Relaxed point defects in CaTeO4 (Pbcn)

Each is one defect in a periodic cell, named by the atoms that it adds and removes. Nearby atoms may have rearranged, and its site needn't be the most stable one. Unless it was free, the lattice is the bulk crystal's, which may come from another functional.

One O vacancy (Ca16O63Te16), relaxed in r2SCAN:
95
Lattice="-10.4662 0 0 15.6993 0 10.0091 0 12.6884 0" pbc="T T T"
O -1.562 5.868 0.347
O -6.762 5.773 0.372
O -6.245 12.138 0.358
O -0.923 12.258 0.403
O -6.398 2.195 0.609
O -1.052 2.31 0.595
O -6.67 8.518 0.585
O -1.46 8.586 0.571
Ca -0.083 4.362 1.122
Ca -7.808 10.532 1.248
Ca -2.521 10.624 1.238
Te -5.214 0.925 1.256
Te 0.171 1.048 1.29
Ca -5.2 4.196 1.271
Te -7.825 7.247 1.259
Te -2.623 7.326 1.252
O -4.062 2.209 1.92
O 1.492 8.518 1.939
O -3.758 8.609 1.925
O -3.665 5.832 2.138
O 1.583 5.751 2.136
O 1.155 11.987 2.216
O -4.153 12.141 2.15
O -0.999 0.532 2.879
O 4.202 0.579 2.875
O -1.55 6.942 2.854
O 3.696 6.872 2.87
O -1.433 4.188 3.037
O 3.779 4.105 3.089
O -1.145 10.466 3.122
O 4.108 10.505 3.099
Ca -2.549 2.139 3.73
Te 2.632 5.398 3.749
Te -2.591 5.451 3.739
Te 0.044 11.748 3.74
Ca 0.026 8.509 3.786
Ca 5.255 8.512 3.751
Te 5.262 11.783 3.764
Ca 2.759 2.121 3.962
O 1.482 4.091 4.389
O 6.735 4.156 4.398
O 1.125 10.469 4.538
O 6.397 10.501 4.451
O 1.12 0.577 4.633
O 6.33 0.574 4.635
O 1.569 6.865 4.64
O 6.812 6.909 4.656
O -1.536 5.786 5.358
O 3.681 5.754 5.367
O -0.998 12.149 5.376
O 4.201 12.175 5.368
O -1.093 2.21 5.583
O 4.171 2.229 5.645
O -1.432 8.529 5.613
O 3.788 8.53 5.57
Te 0.067 0.922 6.237
Ca 0.027 4.19 6.245
Te 2.634 7.257 6.241
Ca 7.912 10.543 6.237
Te 5.318 0.915 6.275
Ca 5.291 4.206 6.271
Te 7.873 7.256 6.268
Ca 2.66 10.547 6.282
O 1.223 2.208 6.907
O 6.481 2.208 6.894
O 1.487 8.534 6.914
O 6.725 8.535 6.939
O 1.573 5.783 7.14
O 6.338 12.111 7.121
O 6.826 5.768 7.163
O 1.129 12.151 7.157
O 4.263 0.609 7.879
O 9.483 0.579 7.861
O 3.681 6.927 7.859
O 8.929 6.901 7.883
O 3.813 4.199 8.129
O 9.048 4.156 8.084
O 9.367 10.518 8.084
O 4.119 10.566 8.153
Ca 7.94 2.139 8.682
Ca 10.483 8.525 8.743
Ca 13.157 2.169 8.789
Te 7.89 5.417 8.771
Te 13.084 5.464 8.756
Ca 5.257 8.536 8.766
Te 5.326 11.821 8.798
Te 10.524 11.794 8.756
O 11.962 4.172 9.446
O 6.438 10.484 9.432
O 11.668 10.512 9.432
O 6.761 4.115 9.461
O 6.427 0.559 9.575
O 12.024 6.942 9.646
O 11.563 0.589 9.662
O 6.804 6.875 9.664
